Relaxed structures from a DFT study of the coincidence interface of Rh(111) with N-terminated WC-type TaN(0001)

They can include metastable forms and reference structures, such as a clean host or a free molecule. Learned potentials proposed many of the starting structures, and made any amorphous part.

A slab (N52Rh61Ta39), relaxed in r2SCAN with the first 26 atoms held:
152
Lattice="10.7495 0 0 -5.3747 9.3093 0 0 0 29.6532" pbc="T T F"
Ta 4.545 0.236 22.211
Ta 7.439 0.952 22.211
Ta -0.416 1.668 22.211
Ta 2.478 2.384 22.211
Ta 5.372 3.1 22.211
Ta 8.266 3.816 22.211
Ta 0.41 4.532 22.211
Ta 3.304 5.248 22.211
Ta 6.199 5.964 22.211
Ta -1.657 6.68 22.211
Ta 1.237 7.397 22.211
Ta 4.131 8.113 22.211
Ta -3.724 8.829 22.211
N 9.093 0.474 23.653
N 1.237 1.19 23.653
N 4.131 1.906 23.653
N 7.025 2.623 23.653
N -0.83 3.339 23.653
N 2.064 4.055 23.653
N 4.958 4.771 23.653
N -2.897 5.487 23.653
N -0.003 6.203 23.653
N 2.891 6.919 23.653
N 5.785 7.635 23.653
N -2.07 8.351 23.653
N 0.824 9.068 23.653
Rh 0.9 1.185 6.98
Rh 3.602 1.2 6.98
Rh 6.28 1.214 6.974
Rh 8.951 1.192 6.968
Rh -0.449 3.538 6.971
Rh 2.253 3.535 6.977
Rh 4.941 3.53 6.961
Rh 7.616 3.537 6.959
Rh 0.891 5.849 6.954
Rh 3.587 5.846 6.956
Rh -1.796 5.866 6.956
Rh 6.267 5.857 6.96
Rh -3.143 8.183 6.959
Rh -0.463 8.184 6.98
Rh 2.239 8.165 6.975
Rh 4.918 8.173 6.954
Rh 2.251 0.421 9.117
Rh 4.94 0.42 9.133
Rh 7.611 0.409 9.115
Rh 10.299 0.413 9.099
Rh 0.909 2.749 9.099
Rh 3.607 2.754 9.122
Rh 6.283 2.754 9.125
Rh 8.958 2.754 9.102
Rh -0.454 5.085 9.105
Rh 2.24 5.086 9.112
Rh 4.932 5.084 9.124
Rh 7.609 5.089 9.121
Rh -1.792 7.416 9.122
Rh 0.89 7.407 9.117
Rh 3.57 7.398 9.122
Rh 6.264 7.402 9.118
Rh -0.434 1.957 11.247
Rh 7.639 1.931 11.292
Rh 2.283 1.995 11.273
Rh 4.998 1.996 11.323
Rh -1.825 4.313 11.28
Rh 0.867 4.312 11.261
Rh 3.591 4.334 11.294
Rh 6.283 4.326 11.302
Rh 2.191 6.643 11.325
Rh 4.913 6.615 11.306
Rh -3.159 6.659 11.301
Rh -0.491 6.651 11.306
Rh 0.892 8.937 11.31
Rh 3.59 8.906 11.292
Rh -4.464 8.95 11.28
Rh -1.766 8.979 11.326
Rh 9.036 1.062 13.394
Rh 0.96 1.216 13.392
Rh -0.501 3.488 13.397
Rh 2.2 3.596 13.416
Rh 0.693 5.851 13.44
Rh 6.415 0.879 13.5
Rh 3.723 1.342 13.459
Rh 7.565 3.368 13.496
Rh 4.952 3.785 13.494
Rh -2.035 5.802 13.474
Rh 3.415 5.993 13.517
Rh 5.065 8.083 13.458
Rh -3.002 8.291 13.488
N 4.971 4.776 15.225
N -2.9 5.499 15.232
N 0.022 6.2 15.245
N 2.91 6.894 15.215
N 5.788 7.618 15.235
N -2.098 8.36 15.239
N 0.828 9.096 15.191
N 9.097 0.508 15.279
N 1.219 1.208 15.328
N 4.083 1.911 15.293
N 7.025 2.648 15.258
N -0.795 3.336 15.324
N 2.057 4.028 15.321
Ta 1.249 7.422 16.348
Ta 4.551 0.228 16.371
Ta 7.421 0.961 16.389
Ta -0.429 1.668 16.446
Ta 5.363 3.112 16.418
Ta 8.26 3.839 16.412
Ta 0.414 4.556 16.436
Ta 3.317 5.254 16.409
Ta 6.2 5.962 16.402
Ta -1.65 6.686 16.385
Ta 4.128 8.112 16.382
Ta -3.736 8.815 16.413
Ta 2.478 2.381 16.454
N 9.083 0.48 17.902
N 1.232 1.186 17.923
N 4.128 1.911 17.911
N 7.014 2.631 17.898
N -0.835 3.348 17.919
N 2.068 4.066 17.921
N 4.958 4.776 17.899
N -2.895 5.488 17.894
N -0.001 6.213 17.892
N 2.894 6.932 17.881
N 5.784 7.636 17.895
N -2.068 8.347 17.887
N 0.819 9.074 17.874
Ta 4.544 0.238 19.296
Ta 7.434 0.955 19.3
Ta -0.422 1.67 19.318
Ta 2.477 2.386 19.321
Ta 5.369 3.104 19.31
Ta 8.263 3.821 19.31
Ta 0.41 4.541 19.315
Ta 3.304 5.256 19.308
Ta 6.198 5.968 19.302
Ta -1.657 6.684 19.299
Ta 1.237 7.403 19.288
Ta 4.129 8.117 19.299
Ta -3.725 8.828 19.308
N 9.087 0.475 20.698
N 1.235 1.19 20.704
N 4.133 1.905 20.699
N 7.024 2.623 20.698
N -0.832 3.343 20.703
N 2.065 4.06 20.704
N 4.958 4.775 20.699
N -2.897 5.492 20.697
N -0.002 6.212 20.694
N 2.888 6.926 20.693
N 5.783 7.637 20.697
N -2.069 8.353 20.694
N 0.822 9.068 20.689

A slab (N52Rh64Ta39), relaxed in r2SCAN with the first 26 atoms held:
155
Lattice="10.7495 0 0 -5.3747 9.3093 0 0 0 29.6532" pbc="T T F"
Ta 4.54 0.238 22.211
Ta 7.434 0.954 22.211
Ta -0.422 1.67 22.211
Ta 2.473 2.386 22.211
Ta 5.367 3.103 22.211
Ta 8.261 3.819 22.211
Ta 0.405 4.535 22.211
Ta 3.299 5.251 22.211
Ta 6.194 5.967 22.211
Ta -1.662 6.683 22.211
Ta 1.232 7.399 22.211
Ta 4.126 8.115 22.211
Ta -3.729 8.831 22.211
N 9.088 0.477 23.653
N 1.232 1.193 23.653
N 4.126 1.909 23.653
N 7.02 2.625 23.653
N -0.835 3.341 23.653
N 2.059 4.057 23.653
N 4.953 4.773 23.653
N -2.902 5.49 23.653
N -0.008 6.206 23.653
N 2.886 6.922 23.653
N 5.78 7.638 23.653
N -2.075 8.354 23.653
N 0.819 9.07 23.653
Rh 0.397 1.425 6.897
Rh 3.084 1.43 6.895
Rh 5.78 1.432 6.888
Rh 8.466 1.428 6.896
Rh -0.941 3.763 6.885
Rh 1.747 3.755 6.885
Rh 4.44 3.759 6.896
Rh 7.126 3.767 6.895
Rh -2.284 6.097 6.897
Rh 0.41 6.086 6.885
Rh 3.103 6.083 6.897
Rh 5.783 6.092 6.901
Rh -3.632 8.414 6.901
Rh -0.941 8.417 6.896
Rh 1.755 8.407 6.895
Rh 4.439 8.408 6.901
Rh 4.431 0.657 9.037
Rh 7.125 0.651 9.037
Rh 0.398 2.98 9.03
Rh 3.092 2.98 9.039
Rh 5.784 2.987 9.037
Rh 8.465 2.986 9.039
Rh -0.937 5.318 9.03
Rh 1.755 5.305 9.03
Rh 0.409 7.639 9.039
Rh 9.807 0.648 9.06
Rh 1.742 0.657 9.06
Rh 4.446 5.311 9.06
Rh 7.128 5.316 9.06
Rh -2.287 7.646 9.06
Rh 3.095 7.632 9.06
Rh 5.78 7.638 9.073
Rh -0.934 2.186 11.213
Rh 1.747 2.229 11.219
Rh 4.44 2.236 11.197
Rh 7.147 2.19 11.197
Rh -2.262 4.526 11.219
Rh 0.405 4.535 11.19
Rh 3.109 4.549 11.213
Rh 5.819 4.547 11.235
Rh 1.731 6.849 11.219
Rh -3.624 6.865 11.239
Rh -0.959 6.869 11.213
Rh 4.438 6.859 11.239
Rh 3.083 9.15 11.235
Rh -4.973 9.19 11.239
Rh -2.312 9.217 11.235
Rh 0.379 9.178 11.197
Rh 5.78 1.432 13.291
Rh 8.482 1.315 13.435
Rh 0.46 1.447 13.438
Rh -0.898 3.714 13.359
Rh 1.768 3.816 13.359
Rh 4.53 3.83 13.435
Rh -2.296 6.031 13.438
Rh 0.346 6.074 13.359
Rh 3.052 6.126 13.438
Rh -1.047 8.459 13.435
Rh 3.154 1.577 13.459
Rh 7.219 3.633 13.459
Rh 5.804 6.088 13.464
Rh -3.639 8.433 13.464
Rh 1.592 8.394 13.459
Rh 4.426 8.392 13.464
N 5.78 7.638 15.14
N 9.092 0.508 15.208
N 4.078 1.877 15.246
N 7.017 2.683 15.246
N 4.924 4.762 15.208
N -2.051 8.335 15.208
N 0.87 9.044 15.246
N 1.215 1.205 15.257
N -0.836 3.394 15.306
N 2.014 4.03 15.306
N -2.883 5.499 15.257
N 0.038 6.18 15.306
N 2.885 6.901 15.257
Ta 4.556 0.229 16.397
Ta 7.434 0.973 16.397
Ta -0.436 1.669 16.404
Ta 2.47 2.365 16.422
Ta 5.35 3.093 16.397
Ta 8.243 3.831 16.422
Ta 3.308 5.239 16.404
Ta 6.183 5.974 16.392
Ta -1.656 6.696 16.404
Ta 1.252 7.408 16.422
Ta 4.138 8.12 16.392
Ta -3.73 8.819 16.392
Ta 0.405 4.535 16.45
N 9.091 0.482 17.882
N 1.232 1.178 17.895
N 4.127 1.898 17.895
N 7.01 2.63 17.895
N -0.842 3.342 17.914
N 2.062 4.051 17.914
N 4.947 4.774 17.882
N -2.915 5.497 17.895
N -0.004 6.211 17.914
N 2.899 6.929 17.895
N 5.78 7.638 17.867
N -2.072 8.349 17.882
N 0.828 9.077 17.895
Ta 4.541 0.237 19.3
Ta 7.434 0.956 19.3
Ta -0.422 1.668 19.306
Ta 2.473 2.382 19.309
Ta 5.365 3.102 19.3
Ta 8.256 3.82 19.309
Ta 0.405 4.535 19.318
Ta 3.301 5.252 19.306
Ta 6.191 5.968 19.298
Ta -1.663 6.684 19.306
Ta 1.236 7.402 19.309
Ta 4.128 8.117 19.298
Ta -3.729 8.829 19.298
N 9.087 0.477 20.694
N 1.231 1.189 20.696
N 4.128 1.907 20.695
N 7.018 2.625 20.695
N -0.837 3.34 20.701
N 2.061 4.056 20.701
N 4.954 4.773 20.694
N -2.905 5.492 20.696
N -0.008 6.208 20.701
N 2.889 6.923 20.696
N 5.78 7.638 20.693
N -2.075 8.354 20.694
N 0.82 9.072 20.695

A slab (N52Rh63Ta39), relaxed in r2SCAN with the first 26 atoms held:
154
Lattice="10.7495 0 0 -5.3747 9.3093 0 0 0 29.6532" pbc="T T F"
Ta 9.093 0.481 22.211
Ta 1.238 1.197 22.211
Ta 4.132 1.914 22.211
Ta 7.026 2.63 22.211
Ta -0.829 3.346 22.211
Ta 2.065 4.062 22.211
Ta 4.959 4.778 22.211
Ta -2.897 5.494 22.211
Ta -0.002 6.21 22.211
Ta 2.892 6.926 22.211
Ta 5.786 7.642 22.211
Ta -2.07 8.358 22.211
Ta 0.824 9.075 22.211
N 4.545 0.243 23.653
N 7.439 0.959 23.653
N -0.416 1.675 23.653
N 2.478 2.391 23.653
N 5.372 3.107 23.653
N 8.266 3.823 23.653
N 0.411 4.539 23.653
N 3.305 5.255 23.653
N 6.199 5.971 23.653
N -1.656 6.688 23.653
N 1.238 7.404 23.653
N 4.132 8.12 23.653
N -3.723 8.836 23.653
Rh -0.308 1.26 6.915
Rh 2.383 1.261 6.919
Rh 5.062 1.261 6.921
Rh 7.745 1.26 6.915
Rh -1.662 3.586 6.927
Rh 1.035 3.583 6.921
Rh 3.718 3.584 6.922
Rh 6.398 3.59 6.919
Rh -3.009 5.91 6.949
Rh -0.307 5.905 6.949
Rh 2.374 5.902 6.919
Rh 5.059 5.91 6.921
Rh -4.34 8.243 6.927
Rh -1.653 8.248 6.949
Rh 1.032 8.234 6.927
Rh 3.718 8.234 6.915
Rh 9.093 0.481 9.044
Rh 1.041 0.489 9.069
Rh 3.722 0.486 9.087
Rh 6.4 0.475 9.07
Rh -0.315 2.817 9.07
Rh 2.382 2.816 9.084
Rh 5.052 2.812 9.084
Rh 7.738 2.813 9.069
Rh -1.661 5.139 9.093
Rh 1.033 5.13 9.087
Rh 3.721 5.126 9.084
Rh 6.4 5.137 9.087
Rh -2.995 7.466 9.093
Rh -0.313 7.458 9.093
Rh 2.376 7.451 9.069
Rh 5.071 7.461 9.07
Rh 6.378 2.01 11.237
Rh 9.072 2.032 11.221
Rh 1.025 2.068 11.237
Rh 3.752 6.675 11.237
Rh 2.386 8.997 11.221
Rh 5.072 9.033 11.221
Rh 3.706 2.049 11.278
Rh 5.054 4.341 11.278
Rh -0.326 4.359 11.259
Rh 2.395 4.363 11.278
Rh 7.711 4.353 11.264
Rh -1.656 6.688 11.271
Rh 1.056 6.658 11.264
Rh 6.412 6.699 11.259
Rh -0.305 9.004 11.259
Rh -2.987 9.051 11.264
Rh 7.709 1.191 13.374
Rh -0.349 1.325 13.374
Rh 2.344 1.442 13.433
Rh 6.261 3.465 13.433
Rh -1.8 3.58 13.439
Rh 2.55 5.846 13.433
Rh 1.107 8.117 13.439
Rh 3.795 8.237 13.374
Rh -4.276 8.366 13.439
Rh 5.014 1.166 13.472
Rh 0.976 3.672 13.472
Rh -0.352 5.89 13.474
Rh 5.165 5.916 13.472
Rh -2.999 5.957 13.474
Rh -1.618 8.216 13.474
N 4.55 0.253 15.216
N 2.467 2.354 15.218
N 5.41 3.116 15.218
N 0.417 4.53 15.216
N 3.278 5.284 15.218
N 6.188 5.971 15.216
N -1.656 6.688 15.163
N 7.472 0.98 15.315
N -0.414 1.636 15.315
N 8.307 3.815 15.287
N 1.225 7.443 15.287
N 4.097 8.138 15.315
N -3.751 8.805 15.287
Ta 1.255 1.181 16.418
Ta 4.137 1.925 16.374
Ta 7.031 2.653 16.418
Ta -0.807 3.345 16.418
Ta 2.072 4.052 16.374
Ta 4.947 4.777 16.374
Ta -2.891 5.503 16.407
Ta -0.013 6.21 16.407
Ta 2.869 6.919 16.418
Ta 5.774 7.623 16.418
Ta -2.064 8.349 16.407
Ta 0.814 9.094 16.418
Ta 9.093 0.481 16.453
N 4.549 0.246 17.887
N 7.438 0.967 17.918
N -0.408 1.672 17.918
N 2.488 2.387 17.885
N 5.371 3.117 17.885
N 8.268 3.836 17.904
N 0.412 4.535 17.887
N 3.297 5.249 17.885
N 6.195 5.973 17.887
N -1.656 6.688 17.878
N 1.225 7.398 17.904
N 4.125 8.114 17.918
N -3.713 8.828 17.904
Ta 9.093 0.481 19.32
Ta 1.243 1.196 19.309
Ta 4.133 1.916 19.294
Ta 7.025 2.635 19.309
Ta -0.827 3.347 19.31
Ta 2.066 4.06 19.294
Ta 4.957 4.778 19.294
Ta -2.898 5.495 19.304
Ta -0.003 6.208 19.304
Ta 2.888 6.922 19.309
Ta 5.785 7.64 19.31
Ta -2.068 8.359 19.304
Ta 0.822 9.076 19.31
N 4.544 0.246 20.695
N 7.437 0.961 20.702
N -0.412 1.676 20.702
N 2.482 2.392 20.693
N 5.369 3.109 20.693
N 8.267 3.826 20.698
N 0.414 4.539 20.695
N 3.305 5.252 20.693
N 6.197 5.969 20.695
N -1.656 6.688 20.696
N 1.235 7.403 20.698
N 4.131 8.116 20.702
N -3.722 8.834 20.698

A slab (N52Rh63Ta39), relaxed in r2SCAN with the first 26 atoms held:
154
Lattice="10.7495 0 0 -5.3747 9.3093 0 0 0 29.6532" pbc="T T F"
Ta 4.545 0.236 22.211
Ta 7.439 0.952 22.211
Ta -0.416 1.668 22.211
Ta 2.478 2.384 22.211
Ta 5.372 3.1 22.211
Ta 8.266 3.816 22.211
Ta 0.41 4.532 22.211
Ta 3.305 5.248 22.211
Ta 6.199 5.965 22.211
Ta -1.657 6.681 22.211
Ta 1.237 7.397 22.211
Ta 4.131 8.113 22.211
Ta -3.724 8.829 22.211
N 9.093 0.474 23.653
N 1.237 1.191 23.653
N 4.131 1.907 23.653
N 7.026 2.623 23.653
N -0.83 3.339 23.653
N 2.064 4.055 23.653
N 4.958 4.771 23.653
N -2.897 5.487 23.653
N -0.003 6.203 23.653
N 2.891 6.919 23.653
N 5.785 7.635 23.653
N -2.07 8.352 23.653
N 0.824 9.068 23.653
Rh -0.84 2.049 6.922
Rh 7.228 2.044 6.919
Rh 1.844 2.063 6.922
Rh 4.529 2.056 6.914
Rh -2.184 4.367 6.925
Rh 0.495 4.377 6.927
Rh 3.182 4.383 6.921
Rh 5.875 4.374 6.929
Rh -3.529 6.696 6.942
Rh -0.855 6.701 6.915
Rh 1.828 6.702 6.922
Rh 4.52 6.7 6.938
Rh -4.873 9.044 6.942
Rh -2.193 9.036 6.922
Rh 0.491 9.027 6.91
Rh 3.187 9.03 6.926
Rh 5.876 1.272 9.044
Rh 0.509 1.282 9.087
Rh 3.183 1.286 9.066
Rh 8.577 1.274 9.079
Rh -0.837 3.6 9.096
Rh 1.834 3.614 9.091
Rh 4.523 3.611 9.072
Rh 7.225 3.595 9.081
Rh -2.192 5.915 9.078
Rh 0.489 5.922 9.085
Rh 3.173 5.936 9.074
Rh 5.873 5.927 9.079
Rh -3.537 8.259 9.082
Rh -0.855 8.25 9.06
Rh 1.836 8.252 9.067
Rh 4.533 8.258 9.077
Rh 4.535 0.491 11.211
Rh 7.23 0.518 11.22
Rh 5.85 2.82 11.223
Rh 4.476 5.17 11.243
Rh -2.181 7.432 11.242
Rh 0.491 7.476 11.244
Rh 3.175 7.519 11.242
Rh 1.872 0.493 11.261
Rh 9.957 0.53 11.266
Rh 3.16 2.845 11.253
Rh 8.579 2.828 11.269
Rh 0.511 2.85 11.286
Rh -0.839 5.133 11.272
Rh 7.203 5.108 11.255
Rh 1.806 5.174 11.279
Rh 5.888 7.474 11.251
Rh 4.489 2.017 13.38
Rh 7.173 2.088 13.404
Rh 5.69 4.363 13.412
Rh -3.548 6.572 13.43
Rh -0.771 6.619 13.439
Rh 4.51 6.778 13.37
Rh -2.113 8.93 13.383
Rh 0.528 9.061 13.375
Rh 3.266 9.162 13.408
Rh 1.856 1.989 13.483
Rh -0.78 2.147 13.475
Rh -2.23 4.352 13.532
Rh 2.999 4.4 13.468
Rh 1.892 6.83 13.503
Rh -4.738 8.933 13.528
N 1.228 1.194 15.225
N -0.842 3.346 15.163
N 2.067 4.056 15.207
N -2.868 5.494 15.188
N 0.009 6.179 15.213
N 5.767 7.68 15.217
N 9.031 0.435 15.273
N 4.181 1.894 15.314
N 7.013 2.579 15.302
N 5.022 4.732 15.268
N 2.863 6.898 15.255
N -2.069 8.419 15.297
N 0.798 9.077 15.321
Ta 7.449 0.94 16.439
Ta -0.434 1.667 16.393
Ta 2.474 2.399 16.393
Ta 5.384 3.113 16.437
Ta 8.281 3.815 16.398
Ta 0.407 4.516 16.373
Ta 3.325 5.232 16.397
Ta 6.215 5.986 16.393
Ta -1.658 6.689 16.392
Ta 1.221 7.373 16.406
Ta 4.131 8.09 16.418
Ta -3.745 8.838 16.419
Ta 4.535 0.233 16.45
N 9.091 0.469 17.904
N 1.224 1.195 17.887
N 4.125 1.912 17.917
N 7.039 2.629 17.915
N -0.833 3.336 17.875
N 2.068 4.047 17.881
N 4.97 4.774 17.902
N -2.89 5.497 17.876
N -0.004 6.198 17.885
N 2.893 6.901 17.895
N 5.782 7.635 17.893
N -2.078 8.355 17.912
N 0.823 9.056 17.921
Ta 4.543 0.235 19.319
Ta 7.441 0.95 19.317
Ta -0.418 1.668 19.301
Ta 2.475 2.385 19.304
Ta 5.374 3.102 19.315
Ta 8.269 3.818 19.302
Ta 0.411 4.53 19.291
Ta 3.305 5.245 19.302
Ta 6.202 5.965 19.3
Ta -1.656 6.679 19.301
Ta 1.237 7.39 19.307
Ta 4.131 8.109 19.306
Ta -3.727 8.829 19.307
N 9.095 0.472 20.699
N 1.235 1.191 20.697
N 4.129 1.908 20.702
N 7.029 2.624 20.701
N -0.828 3.34 20.694
N 2.062 4.055 20.694
N 4.96 4.773 20.697
N -2.896 5.488 20.695
N -0.004 6.198 20.694
N 2.892 6.915 20.697
N 5.785 7.634 20.696
N -2.072 8.349 20.7
N 0.824 9.063 20.703

A slab (N52Rh63Ta39), relaxed in r2SCAN with the first 26 atoms held:
154
Lattice="10.7495 0 0 -5.3747 9.3093 0 0 0 29.6532" pbc="T T F"
Ta 4.545 0.235 22.211
Ta 7.439 0.951 22.211
Ta -0.416 1.667 22.211
Ta 2.478 2.383 22.211
Ta 5.372 3.099 22.211
Ta 8.266 3.816 22.211
Ta 0.41 4.532 22.211
Ta 3.305 5.248 22.211
Ta 6.199 5.964 22.211
Ta -1.657 6.68 22.211
Ta 1.237 7.396 22.211
Ta 4.131 8.112 22.211
Ta -3.724 8.828 22.211
N 9.093 0.474 23.653
N 1.237 1.19 23.653
N 4.131 1.906 23.653
N 7.025 2.622 23.653
N -0.83 3.338 23.653
N 2.064 4.054 23.653
N 4.958 4.77 23.653
N -2.897 5.486 23.653
N -0.003 6.203 23.653
N 2.891 6.919 23.653
N 5.785 7.635 23.653
N -2.07 8.351 23.653
N 0.824 9.067 23.653
Rh -0.595 1.114 6.923
Rh 2.095 1.111 6.927
Rh 4.79 1.097 6.922
Rh 7.471 1.105 6.928
Rh -1.949 3.431 6.924
Rh 0.739 3.433 6.944
Rh 3.446 3.429 6.94
Rh 6.122 3.429 6.922
Rh -3.287 5.758 6.916
Rh -0.596 5.758 6.924
Rh 2.099 5.769 6.943
Rh 4.782 5.765 6.931
Rh -4.625 8.103 6.919
Rh -1.93 8.086 6.911
Rh 0.758 8.083 6.917
Rh 3.444 8.1 6.926
Rh -3.28 7.316 9.045
Rh 0.744 0.347 9.077
Rh 3.446 0.329 9.067
Rh 6.137 0.327 9.086
Rh 8.811 0.34 9.096
Rh 4.783 2.644 9.077
Rh 7.463 2.646 9.093
Rh -0.604 2.666 9.088
Rh 2.092 2.662 9.08
Rh -1.946 4.977 9.07
Rh 0.75 4.982 9.085
Rh 3.44 4.986 9.08
Rh 6.12 4.974 9.075
Rh -0.583 7.309 9.062
Rh 2.108 7.318 9.078
Rh 4.784 7.324 9.08
Rh 3.411 1.855 11.246
Rh 4.792 4.151 11.25
Rh -1.931 6.547 11.213
Rh 6.144 6.517 11.223
Rh 0.79 6.569 11.242
Rh -3.3 8.865 11.219
Rh -0.58 8.863 11.244
Rh 6.129 1.843 11.281
Rh 0.699 1.911 11.266
Rh 8.788 1.881 11.285
Rh -0.604 4.238 11.264
Rh 2.091 4.224 11.254
Rh 7.466 4.178 11.258
Rh 3.487 6.545 11.253
Rh 2.115 8.88 11.273
Rh 4.776 8.877 11.267
Rh 1.951 1.106 13.402
Rh 3.365 3.379 13.392
Rh 4.888 5.607 13.41
Rh -3.225 5.745 13.385
Rh 2.216 5.815 13.42
Rh -0.536 5.884 13.388
Rh -4.624 8.031 13.4
Rh -1.966 8.104 13.375
Rh 0.801 8.201 13.439
Rh 4.662 1.092 13.497
Rh 10.047 1.108 13.47
Rh 6.2 3.264 13.476
Rh -1.892 3.473 13.488
Rh 0.754 3.599 13.532
Rh 3.497 8.053 13.532
N 9.08 0.461 15.168
N 7.017 2.627 15.201
N -0.832 3.327 15.214
N 2.037 4.011 15.207
N 2.862 6.941 15.191
N 0.832 9.086 15.216
N 1.298 1.158 15.279
N 4.156 1.892 15.257
N 4.956 4.848 15.267
N -2.919 5.537 15.312
N -0.069 6.17 15.294
N 5.82 7.649 15.305
N -2.077 8.325 15.323
Ta 4.568 0.231 16.406
Ta 7.446 0.959 16.373
Ta -0.413 1.654 16.392
Ta 2.494 2.395 16.42
Ta 5.372 3.125 16.397
Ta 8.251 3.806 16.392
Ta 0.409 4.508 16.416
Ta 3.272 5.252 16.392
Ta 6.175 5.968 16.438
Ta -1.655 6.671 16.45
Ta 1.223 7.389 16.393
Ta 4.118 8.127 16.398
Ta -3.726 8.844 16.441
N 9.092 0.473 17.876
N 1.239 1.192 17.905
N 4.143 1.917 17.895
N 7.026 2.63 17.88
N -0.831 3.325 17.884
N 2.063 4.053 17.892
N 4.947 4.779 17.902
N -2.902 5.477 17.917
N -0.006 6.192 17.911
N 2.874 6.92 17.877
N 5.769 7.644 17.916
N -2.064 8.355 17.922
N 0.824 9.068 17.885
Ta 4.547 0.238 19.307
Ta 7.438 0.952 19.291
Ta -0.419 1.666 19.301
Ta 2.478 2.385 19.306
Ta 5.372 3.102 19.302
Ta 8.264 3.813 19.304
Ta 0.408 4.529 19.306
Ta 3.3 5.25 19.299
Ta 6.192 5.965 19.315
Ta -1.658 6.678 19.319
Ta 1.235 7.397 19.301
Ta 4.125 8.114 19.303
Ta -3.726 8.831 19.317
N 9.088 0.475 20.694
N 1.235 1.193 20.699
N 4.132 1.908 20.697
N 7.025 2.62 20.694
N -0.832 3.336 20.697
N 2.064 4.055 20.695
N 4.953 4.77 20.697
N -2.9 5.483 20.702
N -0.002 6.202 20.699
N 2.888 6.919 20.695
N 5.78 7.637 20.702
N -2.069 8.353 20.703
N 0.826 9.069 20.694

A slab (N52Rh65Ta39), relaxed in r2SCAN with the first 26 atoms held:
156
Lattice="10.7495 0 0 -5.3747 9.3093 0 0 0 29.6532" pbc="T T F"
Ta 4.545 0.235 22.211
Ta 7.439 0.951 22.211
Ta -0.416 1.667 22.211
Ta 2.478 2.383 22.211
Ta 5.372 3.099 22.211
Ta 8.266 3.816 22.211
Ta 0.41 4.532 22.211
Ta 3.305 5.248 22.211
Ta 6.199 5.964 22.211
Ta -1.657 6.68 22.211
Ta 1.237 7.396 22.211
Ta 4.131 8.112 22.211
Ta -3.724 8.828 22.211
N 9.093 0.474 23.653
N 1.237 1.19 23.653
N 4.131 1.906 23.653
N 7.025 2.622 23.653
N -0.83 3.338 23.653
N 2.064 4.054 23.653
N 4.958 4.77 23.653
N -2.897 5.486 23.653
N -0.003 6.203 23.653
N 2.891 6.919 23.653
N 5.785 7.635 23.653
N -2.07 8.351 23.653
N 0.824 9.067 23.653
Rh 1.141 0.094 6.711
Rh 3.836 0.099 6.695
Rh 6.533 0.088 6.655
Rh 9.211 0.08 6.721
Rh 5.164 2.408 6.721
Rh 7.864 2.38 6.665
Rh -1.543 4.716 6.701
Rh 3.807 4.728 6.744
Rh 6.5 4.72 6.685
Rh 2.461 7.046 6.732
Rh -2.894 7.062 6.686
Rh -0.194 7.054 6.701
Rh 5.15 7.06 6.696
Rh -0.197 2.413 6.754
Rh 2.481 2.414 6.751
Rh 1.132 4.727 6.767
Rh 7.862 3.883 8.775
Rh -1.546 6.276 8.836
Rh 6.475 6.293 8.788
Rh -2.906 8.636 8.811
Rh -0.145 8.642 8.792
Rh 2.49 8.615 8.849
Rh 1.131 1.639 8.912
Rh 3.832 1.641 8.901
Rh 6.522 1.617 8.858
Rh 9.203 1.622 8.897
Rh -0.217 3.955 8.944
Rh 2.473 3.959 8.935
Rh 5.15 3.952 8.883
Rh 1.13 6.285 8.924
Rh 3.803 6.29 8.888
Rh 5.166 8.621 8.874
Rh -3.021 5.359 10.781
Rh -1.478 7.996 10.811
Rh 6.465 3.137 11.036
Rh 5.139 5.534 11.034
Rh -4.156 7.826 11.042
Rh 3.831 7.86 11.046
Rh -0.208 0.85 11.079
Rh 7.836 0.842 11.071
Rh 2.495 0.864 11.063
Rh 5.192 0.875 11.085
Rh -1.574 3.169 11.144
Rh 1.134 3.171 11.11
Rh 3.81 3.193 11.113
Rh -0.194 5.49 11.112
Rh 2.482 5.509 11.117
Rh 1.142 7.826 11.088
Rh -2.156 6.62 12.601
Rh 6.599 4.834 13.087
Rh 5.163 7.185 13.175
Rh 6.497 0.016 13.3
Rh 1.143 0.148 13.264
Rh 9.159 0.126 13.271
Rh -0.225 2.345 13.323
Rh 2.5 2.336 13.279
Rh 7.672 2.363 13.292
Rh 2.617 7.055 13.284
Rh -1.535 9.169 13.282
Rh 5.068 2.327 13.4
Rh 1.272 4.623 13.383
Rh 3.991 4.789 13.42
Rh 0.099 6.929 13.48
Rh -1.601 4.443 13.646
Rh -3.384 7.225 14.43
N 9.098 0.434 15.25
N 1.225 1.141 15.163
N 4.171 1.933 15.175
N 7.094 2.592 15.232
N -0.807 3.349 15.204
N 2.04 4.083 15.179
N 4.949 4.767 15.219
N -2.808 5.43 15.265
N -0.039 6.256 15.305
N 2.846 6.943 15.274
N 5.616 7.572 15.27
N -2 8.421 15.259
N 0.843 9.094 15.263
Ta 2.474 2.383 16.344
Ta 4.563 0.294 16.396
Ta 7.457 0.961 16.407
Ta -0.396 1.654 16.371
Ta 5.394 3.108 16.371
Ta 8.288 3.789 16.418
Ta 0.411 4.539 16.401
Ta 3.296 5.241 16.371
Ta 6.187 5.923 16.447
Ta 1.222 7.417 16.416
Ta 4.096 8.115 16.435
Ta -3.732 8.859 16.449
Ta -1.664 6.696 16.48
N 9.103 0.479 17.9
N 1.233 1.203 17.877
N 4.131 1.916 17.871
N 7.039 2.628 17.897
N -0.819 3.342 17.886
N 2.067 4.052 17.865
N 4.951 4.758 17.893
N -2.901 5.492 17.923
N -0.005 6.212 17.918
N 2.884 6.917 17.904
N 5.786 7.629 17.913
N -2.089 8.37 17.915
N 0.82 9.081 17.903
Ta 4.542 0.243 19.302
Ta 7.441 0.957 19.305
Ta -0.415 1.674 19.296
Ta 2.479 2.39 19.285
Ta 5.37 3.1 19.295
Ta 8.267 3.819 19.308
Ta 0.413 4.534 19.3
Ta 3.301 5.246 19.296
Ta 6.194 5.962 19.313
Ta -1.658 6.686 19.322
Ta 1.236 7.401 19.311
Ta 4.133 8.113 19.311
Ta -3.727 8.836 19.312
N 9.095 0.478 20.696
N 1.238 1.199 20.692
N 4.129 1.912 20.69
N 7.024 2.624 20.695
N -0.827 3.339 20.695
N 2.065 4.054 20.69
N 4.953 4.767 20.695
N -2.899 5.487 20.701
N -0.001 6.203 20.701
N 2.89 6.917 20.697
N 5.783 7.636 20.701
N -2.07 8.358 20.701
N 0.824 9.072 20.698
